Relaxed surfaces of CsSc2Zr2N5 (R-3m)

Miller indices refer to the conventional cell with roughly a = 3.3 Å, c = 44.6 Å. A slab's termination, or an adsorbate's site, needn't be the most stable one. Unless it was free, the lattice is the bulk crystal's, which may come from another functional.

A (0001) slab (2 Cs, 10 N, 4 Sc and 4 Zr atoms), relaxed in r2SCAN with the first 10 atoms held:
20
Lattice="3.284 0 0 0 5.6881 0 0 0 31.2535" pbc="T T F"
N 0 0 13.076
N 1.642 2.844 13.076
Sc 0 1.896 14.343
Sc 1.642 4.74 14.343
N 1.642 0.948 15.627
N 0 3.792 15.627
Sc 0 0 16.91
Sc 1.642 2.844 16.91
N 0 1.896 18.178
N 1.642 4.74 18.178
Cs 0 0.121 8.47
N 1.642 4.768 10.646
N 0 1.871 10.697
Zr 0 3.779 11.583
Zr 1.642 0.962 11.676
Zr 1.642 0.934 19.577
Zr 0 3.805 19.67
N 0 0.025 20.556
N 1.642 2.816 20.608
Cs 0 1.775 22.784

A (10-17) slab (8 Cs, 40 N, 16 Sc and 16 Zr atoms), relaxed in r2SCAN with the first 28 atoms held:
80
Lattice="6.5681 0 0 -1.642 16.2868 0 0 0 26.7691" pbc="T T F"
Zr 1.642 12.64 11.444
Zr 4.926 12.64 11.444
N 0 14.344 11.722
N 3.284 14.344 11.722
Sc 1.642 15.887 12.072
Sc 4.926 15.887 12.072
N 1.642 1.159 12.414
N 4.926 1.159 12.414
Sc 0 2.717 12.757
Sc 3.284 2.717 12.757
N 1.642 4.261 13.106
N 4.926 4.261 13.106
Zr 0 5.964 13.385
Zr 3.284 5.964 13.385
N 1.642 12.528 13.57
N 4.926 12.528 13.57
Cs 0 9.882 13.713
Cs 3.284 9.882 13.713
N 1.642 7.235 13.856
N 4.926 7.235 13.856
Zr 0 13.799 14.041
Zr 3.284 13.799 14.041
N 1.642 15.502 14.319
N 4.926 15.502 14.319
Sc 1.642 0.759 14.669
Sc 4.926 0.759 14.669
N 0 2.318 15.012
N 3.284 2.318 15.012
Cs 0.06 9.478 6.09
Cs 3.213 6.407 7.164
N 4.969 10.739 8.022
N 1.611 10.612 8.167
Zr -0.03 3.772 8.359
N 1.477 4.911 8.63
N 5.076 4.973 8.648
Zr 3.283 11.647 8.773
Zr 0.012 11.719 8.84
N 1.641 13.424 9.266
N 4.928 13.44 9.303
Sc -0.009 14.801 9.634
Sc 3.293 14.781 9.628
Cs 5.021 8.36 9.923
N 0 0.119 9.998
N 3.28 0.116 9.998
Sc 1.703 1.566 10.324
Sc 4.864 1.557 10.327
N -0.015 3.112 10.397
N 3.283 3.061 10.696
Zr 1.674 4.83 10.719
Zr 4.879 4.819 10.734
Cs 1.704 8.657 10.662
N 0.004 11.406 10.922
N 3.285 11.395 10.893
N 3.278 6.059 11.243
N 0.001 6 11.312
Sc 1.652 3.901 15.255
Sc 4.918 3.902 15.257
N 3.283 5.315 15.615
N 0.003 5.479 15.766
Zr 1.573 7.198 15.993
Zr 5.018 7.208 15.994
N -0.011 13.758 16.219
N 3.29 13.762 16.216
N 0.015 8.467 16.282
Zr 1.641 15.058 16.444
Zr 4.925 15.096 16.444
Cs 4.876 11.28 16.634
N 1.652 0.332 16.803
N 4.914 0.332 16.804
N 3.285 8.385 16.803
Sc 3.285 1.886 17.079
Sc 0.001 1.967 17.103
Cs 1.567 11.022 17.204
N 1.62 3.361 17.44
N 4.952 3.361 17.439
Sc 3.287 4.78 17.663
Sc 0.006 5.002 17.797
N 1.819 6.3 18.196
N 4.768 6.299 18.187
Zr 3.299 7.544 18.605

A (10-17) slab (8 Cs, 40 N, 16 Sc and 16 Zr atoms), relaxed in r2SCAN with the first 34 atoms held:
80
Lattice="6.5681 0 0 -1.642 16.2868 0 0 0 26.7691" pbc="T T F"
N 1.642 4.261 11.479
N 4.926 4.261 11.479
Zr 0 5.964 11.758
Zr 3.284 5.964 11.758
N 1.642 12.528 11.943
N 4.926 12.528 11.943
Cs 0 9.882 12.086
Cs 3.284 9.882 12.086
N 1.642 7.235 12.229
N 4.926 7.235 12.229
Zr 0 13.799 12.414
Zr 3.284 13.799 12.414
N 1.642 15.502 12.692
N 4.926 15.502 12.692
Sc 1.642 0.759 13.042
Sc 4.926 0.759 13.042
N 0 2.318 13.385
N 3.284 2.318 13.385
Sc 1.642 3.876 13.727
Sc 4.926 3.876 13.727
N 0 5.42 14.077
N 3.284 5.42 14.077
Zr 1.642 7.123 14.355
Zr 4.926 7.123 14.355
N 0 13.687 14.541
N 3.284 13.687 14.541
Cs 1.642 11.04 14.683
Cs 4.926 11.04 14.683
N 0 8.394 14.826
N 3.284 8.394 14.826
Zr 1.642 14.958 15.012
Zr 4.926 14.958 15.012
N 1.642 0.374 15.29
N 4.926 0.374 15.29
Cs 1.639 10.339 7.237
N 0.005 0.408 8.421
Sc 1.48 1.681 8.747
Sc 5.096 1.671 8.747
N 3.287 3.037 8.928
Cs 4.924 8.632 8.923
N 0.007 3.15 9.044
N 3.27 11.551 9.248
N 0.014 11.548 9.252
Zr 1.638 4.723 9.381
Zr 4.924 4.685 9.388
N 3.297 5.947 9.601
N -0.016 5.959 9.599
Zr 4.926 12.615 9.822
Zr 1.642 12.678 9.885
N 0.051 14.427 10.256
N 3.235 14.427 10.258
Sc 4.929 15.794 10.339
Sc 1.643 15.768 10.615
N 1.663 1.223 10.849
N 4.907 1.223 10.847
Sc 3.282 2.626 11.163
Sc 0.003 2.662 11.254
Sc 3.281 1.973 15.515
Sc 0.002 2.009 15.606
N 1.621 3.412 15.92
N 4.945 3.413 15.922
Sc -0.001 5.154 16.154
Sc 3.281 5.128 16.43
N 1.591 6.495 16.513
N 4.975 6.495 16.511
Zr 0 8.244 16.884
Zr 3.284 8.307 16.947
N 1.658 14.963 17.17
N 4.913 14.976 17.168
Zr 0.004 16.199 17.388
Zr 3.287 16.237 17.381
N 1.628 9.374 17.518
N 4.94 9.372 17.521
N 3.277 1.486 17.725
N -0.002 1.598 17.841
Cs 3.286 12.29 17.846
Sc 1.804 2.955 18.022
Sc 4.756 2.964 18.022
N 3.279 4.227 18.348
Cs 0.003 10.583 19.532

A (10-14) slab (4 Cs, 20 N, 8 Sc and 8 Zr atoms), relaxed in r2SCAN with the first 18 atoms held:
40
Lattice="3.284 0 0 0 15.3493 0 0 0 29.5452" pbc="T T F"
Zr 1.642 4.572 12.408
Sc 0 14.574 12.793
N 0 5.745 13.087
N 1.642 0.703 13.395
Cs 1.642 8.377 13.395
N 0 11.01 13.702
Sc 0 2.181 13.996
Zr 1.642 12.183 14.381
N 1.642 3.643 14.602
N 0 13.814 14.943
Zr 0 5.275 15.164
Sc 1.642 15.277 15.549
N 1.642 6.447 15.843
N 0 1.405 16.151
Cs 0 9.08 16.151
N 1.642 11.712 16.458
Sc 1.642 2.883 16.752
Zr 0 12.885 17.137
N 0 10.134 8.125
Zr 1.642 11.09 8.8
Cs 0 7.913 9.499
N 0 12.703 9.663
Sc 1.642 13.946 10.241
N 1.642 10.353 10.834
N 0 0.165 10.856
Sc 1.642 1.479 11.384
Zr 0 11.463 11.572
N 0 3.075 11.914
N 1.642 13.155 12.258
N 0 4.302 17.288
N 1.642 14.382 17.631
Zr 1.642 5.994 17.974
Sc 0 0.629 18.161
N 1.642 1.943 18.69
N 0 7.104 18.711
Sc 0 3.511 19.305
N 1.642 4.754 19.882
Cs 1.642 9.545 20.046
Zr 0 6.367 20.745
N 1.642 7.323 21.42

A (1 0 -1 10) slab (5 Cs, 25 N, 10 Sc and 10 Zr atoms), relaxed in r2SCAN with the first 12 atoms held:
50
Lattice="3.284 0 0 0 17.6379 0 0 0 27.0349" pbc="T T F"
N 1.642 4.694 11.65
N 0 11.416 12.987
Zr 1.642 12.742 13.265
N 0 14.468 13.29
Sc 1.642 16.046 13.408
N 0 0 13.517
Cs 1.642 8.819 13.517
Sc 1.642 1.592 13.627
N 0 3.17 13.745
Zr 1.642 4.896 13.77
N 0 6.222 14.048
N 1.642 12.944 15.385
Cs 1.642 6.663 6.757
N 0 8.732 7.842
Zr 1.642 9.926 8.389
N 0 11.662 8.618
Sc 1.642 13.126 8.81
N 0 14.734 8.923
Sc 1.642 16.222 9.036
N 0 0.158 9.09
Zr 1.642 1.787 9.184
N 0 3.093 9.245
N 1.642 9.89 10.479
Cs 0 7.085 10.567
Zr 0 11.202 10.862
N 1.642 12.981 10.946
Sc 0 14.526 11.089
N 1.642 16.159 11.199
Sc 0 0.068 11.293
N 1.642 1.661 11.31
Zr 0 3.453 11.332
Zr 0 14.185 15.703
N 1.642 15.976 15.725
Sc 0 17.57 15.742
N 1.642 1.479 15.836
Sc 0 3.112 15.946
N 1.642 4.657 16.089
Zr 0 6.436 16.172
Cs 0 10.553 16.468
N 1.642 7.747 16.556
N 0 14.545 17.79
Zr 1.642 15.851 17.851
N 0 17.48 17.945
Sc 1.642 1.416 17.999
N 0 2.904 18.111
Sc 1.642 4.512 18.225
N 0 5.976 18.416
Zr 1.642 7.712 18.646
N 0 8.906 19.193
Cs 1.642 10.975 20.278

A (11-23) slab (14 Cs, 70 N, 28 Sc and 28 Zr atoms), relaxed in r2SCAN with the first 50 atoms held:
140
Lattice="11.3763 0 0 -0.948 14.9639 0 0 0 27.8048" pbc="T T F"
Zr 0 3.609 11.892
Zr 5.688 3.609 11.892
N 1.896 4.571 11.999
N 7.584 4.571 11.999
Cs 3.792 7.031 12.27
Cs 9.48 7.031 12.27
N 0 9.492 12.542
N 5.688 9.492 12.542
Zr 1.896 10.454 12.648
Zr 7.584 10.454 12.648
N 3.792 11.888 12.806
N 9.48 11.888 12.806
Sc 0 13.148 12.945
Sc 5.688 13.148 12.945
N 1.896 14.423 13.086
N 7.584 14.423 13.086
Sc 4.74 0.735 13.227
Sc 10.428 0.735 13.227
N 0.948 1.995 13.366
N 6.636 1.995 13.366
Zr 2.844 3.428 13.524
Zr 8.532 3.428 13.524
N 4.74 4.391 13.631
N 10.428 4.391 13.631
Cs 0.948 6.851 13.902
Cs 6.636 6.851 13.902
N 2.844 9.311 14.174
N 8.532 9.311 14.174
Zr 4.74 10.274 14.28
Zr 10.428 10.274 14.28
N 0.948 11.708 14.439
N 6.636 11.708 14.439
Sc 2.844 12.967 14.578
Sc 8.532 12.967 14.578
N 4.74 14.243 14.718
N 10.428 14.243 14.718
Sc 1.896 0.555 14.859
Sc 7.584 0.555 14.859
N 3.792 1.815 14.998
N 9.48 1.815 14.998
Zr 0 3.248 15.157
Zr 5.688 3.248 15.157
N 1.896 4.211 15.263
N 7.584 4.211 15.263
Cs 3.792 6.671 15.534
Cs 9.48 6.671 15.534
N 0 9.131 15.806
N 5.688 9.131 15.806
Zr 1.896 10.094 15.912
Zr 7.584 10.094 15.912
Cs 4.468 10.744 6.937
Cs 10.155 12.406 6.916
N -0.577 14.905 8.458
Sc 2.024 1.107 8.645
Sc 7.841 1.38 8.578
N 7.387 4.562 8.558
N 1.676 4.688 8.619
N 3.873 2.308 8.678
N 9.496 2.387 8.734
Zr 5.564 3.707 8.774
Zr -0.087 3.753 8.769
N 0.196 10.356 9.046
N 5.894 10.124 9.131
Cs 0.869 7.353 9.613
Zr 7.718 10.942 9.617
Zr 2.012 11.053 9.608
Cs 6.662 7.237 9.682
N 3.829 12.308 9.666
N 9.413 12.235 9.782
N 7.348 14.817 9.812
Sc 10.489 0.961 9.893
Sc -0.074 13.559 9.863
Sc 5.641 13.449 9.97
N 6.581 2.304 10.096
N 0.909 2.363 10.098
Zr 2.726 3.845 10.118
N 1.846 14.832 10.08
Sc 4.59 1.107 10.184
Zr 8.456 3.867 10.151
N 4.737 4.685 10.29
N 10.429 4.71 10.283
N 2.851 9.714 10.818
Zr 10.526 10.642 10.848
N 8.549 9.678 10.869
Zr 4.822 10.567 10.887
N 1.033 12.042 11.21
N 6.675 12.048 11.181
Sc 2.87 13.341 11.377
Sc 8.595 13.304 11.395
N 4.766 14.545 11.49
N 10.428 14.556 11.521
Sc 1.908 0.915 11.725
Sc 7.645 0.942 11.654
N 3.807 2.131 11.818
N 9.483 2.123 11.81
N 3.789 11.58 15.995
N 9.466 11.571 15.987
Sc -0.012 12.788 16.08
Sc 5.627 12.761 16.151
N 1.896 14.111 16.284
N 7.559 14.121 16.314
Sc 4.678 0.399 16.41
Sc 10.403 0.361 16.428
N 0.863 1.661 16.595
N 6.598 1.654 16.623
Zr 8.45 3.136 16.918
N 4.723 4.024 16.935
Zr 2.746 3.061 16.957
N 10.422 3.989 16.987
N 2.844 8.992 17.522
N 8.535 9.017 17.515
Sc 8.683 12.596 17.621
Zr 4.816 9.835 17.654
Zr 10.546 9.857 17.687
N 0.987 11.34 17.707
N 6.692 11.399 17.709
N 10.478 13.835 17.725
Sc 7.632 0.253 17.834
Sc 1.97 0.144 17.942
Sc 2.783 12.741 17.912
N 3.859 1.468 18.022
N 4.977 13.849 17.993
N 9.443 1.394 18.139
Cs 6.61 6.466 18.123
Zr -0.116 2.65 18.197
Zr 5.555 2.76 18.188
Cs 1.027 6.35 18.191
N 7.379 3.578 18.673
N 1.7 3.346 18.759
Zr 1.983 9.95 19.036
Zr 7.708 9.995 19.03
N 3.777 11.315 19.071
N 9.4 11.395 19.127
N 0.22 9.015 19.186
N 5.885 9.14 19.247
Sc 5.431 12.322 19.227
Sc -0.128 12.595 19.16
N 1.525 13.761 19.347
Cs 3.118 1.297 20.889
Cs 8.804 2.959 20.867

A (11-29) slab (14 Cs, 70 N, 28 Sc and 28 Zr atoms), relaxed in r2SCAN with the first 50 atoms held:
140
Lattice="11.3763 0 0 -0.948 15.6681 0 0 0 27.2938" pbc="T T F"
Sc 0.948 14.821 11.712
Sc 6.636 14.821 11.712
N 3.792 0.356 12.111
N 9.48 0.356 12.111
Cs 0.948 5.511 12.088
Cs 6.636 5.511 12.088
N 3.792 10.665 12.066
N 9.48 10.665 12.066
Sc 0 11.868 12.464
Sc 5.688 11.868 12.464
Zr 0 1.726 12.564
Zr 5.688 1.726 12.564
N 1.896 2.645 12.869
N 7.584 2.645 12.869
N 2.844 7.86 12.866
N 8.532 7.86 12.866
N 1.896 13.087 12.868
N 7.584 13.087 12.868
Zr 4.74 8.78 13.171
Zr 10.428 8.78 13.171
Sc 3.792 14.305 13.271
Sc 9.48 14.305 13.271
Cs 3.792 4.995 13.647
Cs 9.48 4.995 13.647
N 0.948 10.149 13.624
N 6.636 10.149 13.624
N 0 15.508 13.669
N 5.688 15.508 13.669
Sc 2.844 11.352 14.023
Sc 8.532 11.352 14.023
Zr 2.844 1.209 14.123
Zr 8.532 1.209 14.123
N 4.74 2.129 14.428
N 10.428 2.129 14.428
N 0 7.344 14.425
N 5.688 7.344 14.425
N 4.74 12.571 14.426
N 10.428 12.571 14.426
Zr 1.896 8.264 14.73
Zr 7.584 8.264 14.73
Sc 0.948 13.789 14.83
Sc 6.636 13.789 14.83
Cs 0.948 4.478 15.206
Cs 6.636 4.478 15.206
N 3.792 9.633 15.183
N 9.48 9.633 15.183
N 2.844 14.992 15.228
N 8.532 14.992 15.228
Sc 0 10.836 15.581
Sc 5.688 10.836 15.581
Cs 1.121 7.017 7.617
Cs 6.834 7.092 7.575
N 5.969 9.604 8.144
N 0.274 9.55 8.154
N 5.07 14.652 8.509
Zr 2.049 10.409 8.707
Zr 7.728 10.455 8.706
Sc 2.185 0.24 8.809
Sc 6.76 15.65 8.798
N 3.789 1.299 9.203
N 9.568 1.271 9.164
N 3.779 11.611 9.208
N 9.55 11.685 9.177
Sc 5.511 12.917 9.398
Zr -0.079 2.576 9.578
Zr 5.628 2.576 9.567
N 8.559 8.903 9.641
Sc -0.071 12.768 9.584
N 1.681 3.659 9.691
N 7.354 3.658 9.689
N 2.87 8.88 9.666
N 1.647 14.206 9.737
Cs 3.887 6.129 9.891
Cs 9.535 6.116 9.907
Zr 4.878 9.831 9.869
Zr 10.549 9.781 9.866
N 7.573 14.171 9.94
Sc 3.839 15.266 10.071
Sc 9.325 15.346 10.324
N 0.917 0.918 10.474
N 6.618 0.968 10.53
N 6.73 11.146 10.455
N 1.002 11.171 10.47
Zr 8.434 2.346 10.869
Zr 2.778 2.374 10.922
Sc 8.547 12.366 10.94
Sc 2.914 12.321 10.97
N 4.738 3.201 11.236
N 10.423 3.184 11.259
N 0.033 8.381 11.29
N 5.711 8.386 11.305
N 4.739 13.569 11.33
N 10.46 13.583 11.317
Zr 1.921 9.216 11.603
Zr 7.608 9.239 11.601
Zr -0.025 0.774 15.69
Zr 5.665 0.751 15.693
N 1.863 1.608 16.004
N 7.561 1.603 15.989
N 2.85 6.805 16.034
N 1.864 12.074 15.977
N 7.585 12.089 15.964
N 8.534 6.788 16.058
Sc 9.41 13.336 16.324
Zr 4.838 7.643 16.425
Zr 10.495 7.615 16.372
Sc 3.777 13.291 16.354
N 6.654 9.021 16.764
N 0.979 9.072 16.82
N -0.054 14.486 16.824
N 5.594 14.512 16.839
Sc 2.999 10.311 16.97
Sc 8.486 10.391 17.223
Zr 2.724 0.208 17.428
Zr 8.394 0.158 17.424
Cs 3.737 3.873 17.386
Cs 9.385 3.86 17.403
N 4.751 11.486 17.353
N 10.402 1.11 17.628
N 0.215 6.33 17.603
N 5.918 6.331 17.605
N 10.678 11.451 17.557
N 4.713 1.086 17.653
Zr 1.975 7.413 17.715
Zr 7.645 7.413 17.726
Sc 1.019 12.889 17.71
Sc 6.813 12.741 17.896
N 3.704 8.718 18.13
N 9.483 8.69 18.091
N 2.774 13.972 18.117
N 8.545 14.046 18.086
Sc -0.289 9.749 18.485
Sc 5.564 10.008 18.496
Zr 4.596 15.203 18.588
Zr 10.275 15.248 18.587
N 7.254 11.005 18.785
N 1.622 0.439 19.139
N 7.303 0.385 19.15
Cs 6.438 2.897 19.718
Cs 0.776 2.972 19.676
